Relaxed point defects in Sc5Tl3O12 (R-3)

Each is one defect in a periodic cell, named by the atoms that it adds and removes. Nearby atoms may have rearranged, and its site needn't be the most stable one. Unless it was free, the lattice is the bulk crystal's, which may come from another functional.

One O vacancy (O47Sc20Tl12), relaxed in r2SCAN:
79
Lattice="-7.1523 -4.1294 5.8736 0 8.2588 5.8736 -7.1523 4.1294 -5.8736" pbc="T T T"
O -7.425 6.241 -2.458
O -8.893 2.811 -2.448
O -5.196 3.286 -2.428
O -11.186 2.197 -0.874
O -6.829 8.544 -0.867
O -3.553 1.603 -0.827
O -6.907 2.017 -0.499
O -9.14 4.962 -0.509
O -5.419 5.447 -0.494
Tl -9.084 2.81 -0.185
Sc -1.821 2.774 -0.183
Tl -5.06 3.213 -0.184
Tl -7.356 6.411 -0.198
Sc -8.655 9.441 -0.22
Sc -7.163 0.115 -0.03
Sc -7.159 12.36 0.02
O -9.153 0.655 0.648
O -9.163 7.563 0.649
O -3.159 4.117 0.703
O -12.633 0.885 0.967
O -1.644 0.971 0.964
O -7.198 10.469 0.954
O -8.848 3.185 1.941
O -7.102 6.036 1.947
O -6.842 0.177 2.035
O -5.551 3.106 1.95
O -10.693 5.755 2.057
O -4.005 6.355 2.091
O -4.001 -0.012 2.262
O -12.328 3.436 2.26
O -5.186 8.914 2.278
Sc -8.708 1.18 2.724
Sc -3.852 4.285 2.696
Sc -8.972 6.891 2.69
Tl -1.876 6.959 2.76
Tl -12.264 7.282 2.759
Tl -7.398 -1.864 2.864
Sc -7.19 4.106 2.871
Sc -0.009 4.127 2.934
Sc -3.594 10.28 2.901
Tl -2.09 0.954 3.106
Tl -12.424 1.316 3.114
Sc -5.376 1.335 3.127
Sc -5.68 7.039 3.121
Tl -6.959 10.116 3.085
Sc -10.466 3.994 3.187
O -9.16 -0.667 3.648
O -2.015 4.815 3.603
O -10.376 8.253 3.567
O -10.3 1.924 3.802
O -7.223 2.19 3.832
O -3.688 2.49 3.776
O -8.788 5.105 3.78
O -7.533 7.939 3.816
O -5.527 5.02 3.864
O -12.694 7.253 4.917
O -1.687 7.33 4.947
O -7.105 -2.246 4.975
O -5.204 0.673 5.185
O -11.161 4.128 5.168
O -5.265 7.512 5.272
Sc -11.03 8.376 5.677
Sc -3.602 2.046 5.861
Sc -10.718 2.225 5.866
Tl -7.009 1.843 6.013
Tl -5.211 5.397 5.998
Sc -5.655 -1.198 6.102
Sc -12.446 5.449 6.065
Tl -8.664 5.399 6.056
Sc -3.304 8.099 6.089
O -5.214 3.276 6.348
O -8.836 2.953 6.363
O -7.51 -0.286 6.73
O -3.172 6.018 6.733
O -10.815 6.624 6.753
O -5.533 5.448 8.224
O -6.909 1.998 8.31
O -9.107 4.974 8.497
Sc -3.611 6.178 8.805
